Relaxed surfaces of Hf2CBi (R-3m)

Miller indices refer to the conventional cell with roughly a = 3.4 Å, c = 21.5 Å. A slab's termination, or an adsorbate's site, needn't be the most stable one. Unless it was free, the lattice is the bulk crystal's, which may come from another functional.

A (0001) slab (2 Bi, 2 C and 4 Hf atoms), relaxed in r2SCAN with the first 3 atoms held:
8
Lattice="3.4496 0 0 -1.7248 2.9874 0 0 0 26.8396" pbc="T T F"
C 1.725 0.996 11.065
Hf 0 0 12.209
Bi 0 1.992 14.63
Bi 0 0 7.388
Hf 0 1.992 9.866
Hf 1.725 0.996 17.054
C 0 0 18.192
Hf 0 1.992 19.396

A (0001) slab (4 Bi, 4 C and 8 Hf atoms), relaxed in r2SCAN:
16
Lattice="3.4496 0 0 0 5.9748 0 0 0 29.2609" pbc="T T F"
Bi 0 5.971 7.501
Hf 0 1.94 9.89
Hf 1.725 4.978 9.886
C 1.725 0.958 11.08
C 0 3.993 11.1
Hf 1.725 2.97 12.198
Hf 0 5.958 12.234
Bi 0 2.005 14.629
Bi 1.725 4.965 14.632
Hf 1.725 1.013 17.027
Hf 0 4.001 17.062
C 0 0.038 18.181
C 1.725 2.978 18.161
Hf 0 1.992 19.375
Hf 1.725 5.031 19.371
Bi 1.725 1 21.76
